Relaxed structures from a DFT study of SiH(NMe2)3 adsorbed on Si(100)-(2×1), with one OH and one H on each dimer, and every OH on the same side of the row

They can include metastable forms and reference structures, such as a clean host or a free molecule. Learned potentials proposed many of the starting structures, and made any amorphous part.

A slab (C6H43N3O4Si57), relaxed in r2SCAN+rVV10 with the first 32 atoms held:
113
Lattice="10.8715 0 0 0 10.8715 0 0 0 32" pbc="T T F"
H 0.806 0.806 5.006
H 6.239 0.804 5
H 1.912 1.912 5.006
H 7.35 1.914 5
H 3.524 3.524 5.006
H 8.957 3.522 5
H 4.63 4.63 5.006
H 10.068 4.632 5
H 0.804 6.239 5
H 6.242 6.242 5.006
H 7.348 7.348 5.006
H 1.914 7.35 5
H 3.522 8.957 5
H 8.959 8.959 5.006
H 4.632 10.068 5
H 10.066 10.066 5.006
Si 0 0 5.928
Si 5.436 0 5.928
Si 2.718 2.718 5.928
Si 8.154 2.718 5.928
Si 0 5.436 5.928
Si 5.436 5.436 5.928
Si 2.718 8.154 5.928
Si 8.154 8.154 5.928
Si 4.077 1.359 7.287
Si 9.513 1.359 7.287
Si 1.359 4.077 7.287
Si 6.795 4.077 7.287
Si 4.077 6.795 7.287
Si 9.513 6.795 7.287
Si 1.359 9.513 7.287
Si 6.795 9.513 7.287
Si 8.131 0.023 8.644
Si 5.459 2.7 8.646
Si 10.847 2.742 8.643
Si 8.17 5.415 8.643
Si 2.696 5.458 8.644
Si 0.025 8.134 8.645
Si 5.414 8.177 8.645
Si 2.74 10.844 8.638
Si 1.355 1.348 9.909
Si 4.077 4.081 9.926
Si 6.789 6.793 9.927
Si 9.513 9.515 9.923
Si 6.8 1.364 10.081
Si 9.506 4.078 10.077
Si 1.362 6.796 10.08
Si 4.078 9.514 10.08
Si 0.001 0.002 11.246
Si 2.73 2.686 11.219
Si 8.173 8.135 11.238
Si 5.429 5.441 11.258
Si 5.443 0.002 11.473
Si 8.158 2.719 11.488
Si 0.003 5.428 11.467
Si 2.728 8.149 11.481
Si 9.596 1.299 12.748
Si 4.019 1.427 12.731
Si 1.433 3.976 12.672
Si 6.72 4.148 12.732
Si 9.457 6.852 12.737
Si 6.877 9.436 12.7
Si 1.296 9.58 12.715
Si 4.142 6.729 12.761
Si 2.224 0.494 13.929
Si 4.918 3.24 13.946
Si 3.157 4.928 13.94
Si 7.648 5.942 13.939
Si 10.378 8.662 13.932
Si 8.652 10.361 13.936
Si 0.523 2.224 13.977
Si 5.95 7.668 13.952
H 2.595 0.084 15.321
H 5.321 2.85 15.335
H 7.996 5.572 15.345
H 10.752 8.32 15.34
O 2.42 5.261 15.358
O 0.036 2.595 15.518
O 5.527 8.124 15.503
O 8.111 10.72 15.477
H 8.627 0.511 15.947
H 6.069 8.835 15.864
H 0.645 3.078 16.109
H 2.817 5.473 16.256
H 0.031 5.217 16.395
H 2.667 1.912 16.735
H 3.525 3.444 16.849
H 10.01 6.643 16.928
H 3.445 7.749 16.991
C 10.299 5.622 17.208
H 9.381 5.026 17.287
H 1.716 7.469 17.254
C 2.926 2.733 17.412
H 5.062 6.035 17.582
C 2.708 7.328 17.681
H 0.595 1.582 17.932
N 1.711 3.364 17.911
N 2.98 5.894 17.861
H 3.543 2.306 18.218
C 4.35 5.684 18.336
H 4.539 4.627 18.522
N 0.166 5.622 18.459
C 0.863 2.397 18.61
Si 1.713 4.946 18.625
H 2.767 7.879 18.63
H 10.813 2.879 18.942
H 4.541 6.233 19.267
H 10.25 7.411 19.262
H 1.365 1.962 19.486
C 10.369 6.349 19.517
H 9.366 5.94 19.697
H 1.985 4.895 20.094
H 0.062 6.282 20.447

A slab (C6H43N3O4Si57), relaxed in r2SCAN+rVV10 with the first 32 atoms held:
113
Lattice="10.8715 0 0 0 10.8715 0 0 0 32" pbc="T T F"
H 0.806 0.806 5.006
H 6.239 0.804 5
H 1.912 1.912 5.006
H 7.35 1.914 5
H 3.524 3.524 5.006
H 8.957 3.522 5
H 4.63 4.63 5.006
H 10.068 4.632 5
H 0.804 6.239 5
H 6.242 6.242 5.006
H 7.348 7.348 5.006
H 1.914 7.35 5
H 3.522 8.957 5
H 8.959 8.959 5.006
H 4.632 10.068 5
H 10.066 10.066 5.006
Si 0 0 5.928
Si 5.436 0 5.928
Si 2.718 2.718 5.928
Si 8.154 2.718 5.928
Si 0 5.436 5.928
Si 5.436 5.436 5.928
Si 2.718 8.154 5.928
Si 8.154 8.154 5.928
Si 4.077 1.359 7.287
Si 9.513 1.359 7.287
Si 1.359 4.077 7.287
Si 6.795 4.077 7.287
Si 4.077 6.795 7.287
Si 9.513 6.795 7.287
Si 1.359 9.513 7.287
Si 6.795 9.513 7.287
Si 8.131 0.023 8.644
Si 5.459 2.701 8.646
Si 10.847 2.742 8.643
Si 8.169 5.415 8.644
Si 2.696 5.458 8.644
Si 0.025 8.134 8.645
Si 5.414 8.177 8.646
Si 2.74 10.843 8.639
Si 1.355 1.348 9.909
Si 4.077 4.082 9.927
Si 6.788 6.791 9.929
Si 9.514 9.515 9.923
Si 6.799 1.364 10.081
Si 9.505 4.078 10.077
Si 1.363 6.796 10.081
Si 4.077 9.513 10.081
Si 0.001 0.001 11.246
Si 2.73 2.686 11.219
Si 8.174 8.134 11.236
Si 5.428 5.441 11.264
Si 5.442 0.002 11.473
Si 8.157 2.719 11.489
Si 0.003 5.428 11.466
Si 2.729 8.148 11.484
Si 9.595 1.299 12.747
Si 4.019 1.427 12.731
Si 1.432 3.977 12.671
Si 6.721 4.147 12.736
Si 9.458 6.852 12.737
Si 6.877 9.434 12.697
Si 1.296 9.581 12.715
Si 4.141 6.728 12.771
Si 2.223 0.495 13.93
Si 4.918 3.237 13.948
Si 3.155 4.923 13.946
Si 7.651 5.941 13.942
Si 10.377 8.662 13.931
Si 8.651 10.36 13.934
Si 0.521 2.224 13.975
Si 5.954 7.668 13.955
H 2.595 0.085 15.321
H 5.313 2.847 15.339
H 8.004 5.572 15.348
H 10.753 8.323 15.34
O 2.42 5.235 15.37
O 0.032 2.599 15.516
O 5.542 8.132 15.507
O 8.106 10.718 15.474
H 8.62 0.51 15.945
H 6.084 8.848 15.858
H 0.639 3.087 16.103
H 2.83 5.444 16.263
H 10.766 5.099 16.511
H 2.562 1.871 16.801
H 3.471 3.377 16.874
H 10.118 6.69 16.913
H 3.538 7.712 16.994
H 1.802 7.471 17.249
C 10.278 5.675 17.297
C 2.852 2.699 17.456
H 9.292 5.233 17.488
H 5.11 5.952 17.573
C 2.789 7.308 17.681
N 1.659 3.381 17.944
N 3.026 5.868 17.862
H 0.468 1.65 17.978
H 3.458 2.272 18.27
C 4.392 5.626 18.331
H 4.556 4.565 18.524
N 0.21 5.695 18.507
Si 1.737 4.966 18.646
H 2.856 7.859 18.63
C 0.773 2.456 18.652
H 10.747 2.98 18.983
H 10.532 7.623 19.182
H 4.602 6.176 19.258
H 1.258 2.005 19.529
C 10.552 6.58 19.524
H 9.524 6.298 19.786
H 2.04 4.918 20.109
H 0.286 6.529 20.43

A slab (C6H43N3O4Si57), relaxed in r2SCAN+rVV10 with the first 32 atoms held:
113
Lattice="10.8715 0 0 0 10.8715 0 0 0 32" pbc="T T F"
H 0.806 0.806 5.006
H 6.239 0.804 5
H 1.912 1.912 5.006
H 7.35 1.914 5
H 3.524 3.524 5.006
H 8.957 3.522 5
H 4.63 4.63 5.006
H 10.068 4.632 5
H 0.804 6.239 5
H 6.242 6.242 5.006
H 7.348 7.348 5.006
H 1.914 7.35 5
H 3.522 8.957 5
H 8.959 8.959 5.006
H 4.632 10.068 5
H 10.066 10.066 5.006
Si 0 0 5.928
Si 5.436 0 5.928
Si 2.718 2.718 5.928
Si 8.154 2.718 5.928
Si 0 5.436 5.928
Si 5.436 5.436 5.928
Si 2.718 8.154 5.928
Si 8.154 8.154 5.928
Si 4.077 1.359 7.287
Si 9.513 1.359 7.287
Si 1.359 4.077 7.287
Si 6.795 4.077 7.287
Si 4.077 6.795 7.287
Si 9.513 6.795 7.287
Si 1.359 9.513 7.287
Si 6.795 9.513 7.287
Si 8.134 0.025 8.644
Si 5.463 2.706 8.643
Si 10.846 2.739 8.643
Si 8.165 5.411 8.645
Si 2.697 5.462 8.645
Si 0.031 8.137 8.643
Si 5.41 8.174 8.645
Si 2.735 10.84 8.642
Si 1.347 1.344 9.916
Si 4.089 4.093 9.924
Si 6.775 6.781 9.929
Si 9.526 9.522 9.921
Si 6.801 1.369 10.075
Si 9.505 4.074 10.076
Si 1.368 6.805 10.083
Si 4.066 9.5 10.082
Si 2.745 2.688 11.193
Si 8.184 8.122 11.2
Si 10.868 0.004 11.277
Si 5.414 5.451 11.297
Si 5.436 10.87 11.445
Si 8.155 2.72 11.494
Si 0.004 5.434 11.452
Si 2.726 8.142 11.516
Si 1.449 3.984 12.629
Si 6.877 9.421 12.63
Si 4.014 1.415 12.705
Si 6.724 4.147 12.747
Si 9.45 6.849 12.719
Si 9.575 1.302 12.78
Si 4.125 6.724 12.839
Si 1.293 9.58 12.753
Si 2.221 0.519 13.937
Si 0.533 2.255 13.937
Si 4.927 3.2 13.934
Si 7.655 5.946 13.948
Si 5.979 7.697 13.95
Si 10.351 8.652 13.933
Si 8.613 10.334 13.916
Si 3.159 4.863 13.981
H 2.614 0.196 15.342
H 5.293 2.783 15.325
H 10.657 8.283 15.348
H 8.036 5.595 15.352
O 7.961 10.597 15.439
O 0.175 2.791 15.47
O 2.453 5.028 15.458
O 5.673 8.29 15.479
H 0.764 3.509 15.744
H 6.253 9.025 15.721
H 3.114 8.455 15.959
H 8.493 0.24 16.053
H 2.948 5.212 16.328
H 1.749 7.471 16.512
H 5.318 4.912 16.594
C 2.398 8.306 16.781
H 1.775 9.208 16.848
H 5.101 6.611 17.049
H 0.97 5.074 17.265
C 5.023 5.585 17.407
H 3.789 3.222 17.454
H 4.755 9.285 17.717
N 3.644 5.291 17.818
H 10.547 6.164 17.759
N 3.077 8.046 18.035
C 0.411 5.433 18.127
H 5.736 5.437 18.23
C 3.521 3.901 18.27
C 3.962 9.111 18.454
H 2.497 3.691 18.575
H 10.724 4.59 18.553
H 3.41 10.052 18.577
Si 2.9 6.541 18.811
H 4.186 3.69 19.118
N 1.301 6.014 19.113
H 4.427 8.864 19.409
H 10.773 7.393 19.919
H 3.593 6.679 20.12
C 0.58 6.587 20.234
H 10.848 5.82 20.733
H 1.275 6.998 20.968

A slab (C6H43N3O4Si57), relaxed in r2SCAN+rVV10 with the first 32 atoms held:
113
Lattice="10.8715 0 0 0 10.8715 0 0 0 32" pbc="T T F"
H 0.806 0.806 5.006
H 6.239 0.804 5
H 1.912 1.912 5.006
H 7.35 1.914 5
H 3.524 3.524 5.006
H 8.957 3.522 5
H 4.63 4.63 5.006
H 10.068 4.632 5
H 0.804 6.239 5
H 6.242 6.242 5.006
H 7.348 7.348 5.006
H 1.914 7.35 5
H 3.522 8.957 5
H 8.959 8.959 5.006
H 4.632 10.068 5
H 10.066 10.066 5.006
Si 0 0 5.928
Si 5.436 0 5.928
Si 2.718 2.718 5.928
Si 8.154 2.718 5.928
Si 0 5.436 5.928
Si 5.436 5.436 5.928
Si 2.718 8.154 5.928
Si 8.154 8.154 5.928
Si 4.077 1.359 7.287
Si 9.513 1.359 7.287
Si 1.359 4.077 7.287
Si 6.795 4.077 7.287
Si 4.077 6.795 7.287
Si 9.513 6.795 7.287
Si 1.359 9.513 7.287
Si 6.795 9.513 7.287
Si 8.134 0.025 8.644
Si 5.462 2.706 8.643
Si 10.847 2.739 8.643
Si 8.166 5.41 8.645
Si 2.697 5.462 8.646
Si 0.032 8.136 8.642
Si 5.411 8.173 8.645
Si 2.735 10.84 8.643
Si 1.349 1.345 9.917
Si 4.089 4.093 9.926
Si 6.776 6.78 9.928
Si 9.528 9.522 9.918
Si 6.8 1.37 10.075
Si 9.507 4.074 10.077
Si 1.369 6.805 10.084
Si 4.066 9.498 10.082
Si 2.745 2.688 11.197
Si 8.187 8.121 11.197
Si 10.869 0.003 11.274
Si 5.415 5.451 11.297
Si 5.436 10.87 11.444
Si 8.156 2.72 11.492
Si 0.007 5.434 11.455
Si 2.727 8.141 11.517
Si 1.454 3.987 12.637
Si 6.881 9.423 12.623
Si 4.014 1.413 12.707
Si 6.727 4.148 12.746
Si 9.452 6.85 12.718
Si 9.575 1.301 12.777
Si 4.126 6.721 12.841
Si 1.294 9.582 12.751
Si 2.219 0.519 13.941
Si 0.53 2.256 13.936
Si 4.934 3.196 13.932
Si 7.656 5.949 13.947
Si 5.98 7.701 13.943
Si 10.353 8.654 13.933
Si 8.614 10.334 13.914
Si 3.169 4.858 13.992
H 2.608 0.184 15.345
H 5.302 2.777 15.321
H 10.665 8.287 15.347
H 8.04 5.6 15.351
O 7.958 10.595 15.435
O 0.159 2.802 15.463
O 2.487 5.017 15.483
O 5.671 8.306 15.466
H 0.715 3.551 15.721
H 6.255 9.04 15.706
H 3.032 8.373 15.977
H 8.491 0.23 16.055
H 3.017 5.119 16.341
H 5.465 4.88 16.555
H 1.689 7.398 16.595
C 2.361 8.223 16.835
H 5.116 6.58 16.924
H 1.758 9.134 16.947
C 5.14 5.573 17.339
H 10.824 5.548 17.528
H 4.053 3.108 17.552
H 1.282 4.386 17.558
H 4.763 9.19 17.688
N 3.809 5.185 17.823
N 3.1 7.939 18.049
H 5.893 5.539 18.138
C 0.629 4.985 18.188
C 3.836 3.819 18.355
C 3.999 8.999 18.451
H 3.446 9.935 18.61
H 2.875 3.56 18.798
H 0.015 4.302 18.786
Si 3.003 6.412 18.794
N 1.407 5.851 19.047
H 4.609 3.706 19.126
H 10.759 7.29 19.408
H 4.5 8.739 19.384
C 0.577 6.628 19.951
H 3.689 6.579 20.105
H 10.849 5.967 20.588
H 1.196 7.25 20.601

A slab (C6H43N3O4Si57), relaxed in r2SCAN+rVV10 with the first 32 atoms held:
113
Lattice="10.8715 0 0 0 10.8715 0 0 0 32" pbc="T T F"
H 0.806 0.806 5.006
H 6.239 0.804 5
H 1.912 1.912 5.006
H 7.35 1.914 5
H 3.524 3.524 5.006
H 8.957 3.522 5
H 4.63 4.63 5.006
H 10.068 4.632 5
H 0.804 6.239 5
H 6.242 6.242 5.006
H 7.348 7.348 5.006
H 1.914 7.35 5
H 3.522 8.957 5
H 8.959 8.959 5.006
H 4.632 10.068 5
H 10.066 10.066 5.006
Si 0 0 5.928
Si 5.436 0 5.928
Si 2.718 2.718 5.928
Si 8.154 2.718 5.928
Si 0 5.436 5.928
Si 5.436 5.436 5.928
Si 2.718 8.154 5.928
Si 8.154 8.154 5.928
Si 4.077 1.359 7.287
Si 9.513 1.359 7.287
Si 1.359 4.077 7.287
Si 6.795 4.077 7.287
Si 4.077 6.795 7.287
Si 9.513 6.795 7.287
Si 1.359 9.513 7.287
Si 6.795 9.513 7.287
Si 8.133 0.025 8.645
Si 5.462 2.701 8.644
Si 10.849 2.737 8.642
Si 8.17 5.411 8.644
Si 2.697 5.462 8.644
Si 0.024 8.139 8.644
Si 5.409 8.176 8.642
Si 2.737 10.845 8.644
Si 1.351 1.35 9.921
Si 4.085 4.087 9.921
Si 6.78 6.789 9.919
Si 9.519 9.523 9.926
Si 6.798 1.364 10.082
Si 9.507 4.067 10.075
Si 1.365 6.805 10.079
Si 4.074 9.509 10.081
Si 2.741 2.696 11.212
Si 8.163 8.136 11.213
Si 0.001 0.003 11.271
Si 5.433 5.438 11.269
Si 0.003 5.431 11.449
Si 8.16 2.711 11.494
Si 2.724 8.153 11.497
Si 5.439 10.87 11.467
Si 4.012 1.421 12.722
Si 1.438 3.991 12.659
Si 6.731 4.144 12.74
Si 9.443 6.847 12.695
Si 6.873 9.428 12.682
Si 1.298 9.584 12.75
Si 9.577 1.286 12.776
Si 4.141 6.727 12.776
Si 2.212 0.527 13.949
Si 0.512 2.252 13.946
Si 4.934 3.213 13.938
Si 3.192 4.892 13.934
Si 7.662 5.943 13.94
Si 10.367 8.624 13.915
Si 5.96 7.669 13.957
Si 8.638 10.325 13.953
H 5.281 2.845 15.345
H 8.051 5.591 15.341
H 10.721 8.177 15.292
H 2.599 0.212 15.356
O 0.097 2.777 15.469
O 2.574 5.162 15.464
O 5.539 8.148 15.497
O 8.038 10.617 15.48
H 0.67 3.473 15.814
H 2.326 7.993 15.783
H 6.093 8.853 15.853
H 3.042 5.789 16.023
H 8.703 10.822 16.151
H 10.712 10.372 16.482
H 0.466 6.423 16.803
C 2.418 8.353 16.821
H 8.773 8.401 16.837
H 2.789 9.378 16.78
H 3.188 7.75 17.323
N 1.164 8.29 17.541
H 0.127 1.585 17.74
C 0.693 6.937 17.749
Si 0.209 9.698 17.771
C 8.559 8.527 17.9
H 7.582 9.021 17.991
H 1.75 1.97 18.321
H 1.458 6.343 18.268
H 8.46 7.524 18.339
H 10.668 6.937 18.366
C 0.843 1.389 18.539
N 9.598 9.304 18.546
N 1.146 10.846 18.615
H 3.101 0.166 19.367
H 0.424 1.768 19.482
H 2.35 9.446 19.589
C 2.159 10.519 19.592
C 9.405 9.438 19.974
H 8.436 9.903 20.194
H 10.187 10.066 20.401
H 9.427 8.465 20.488
H 1.859 10.813 20.608
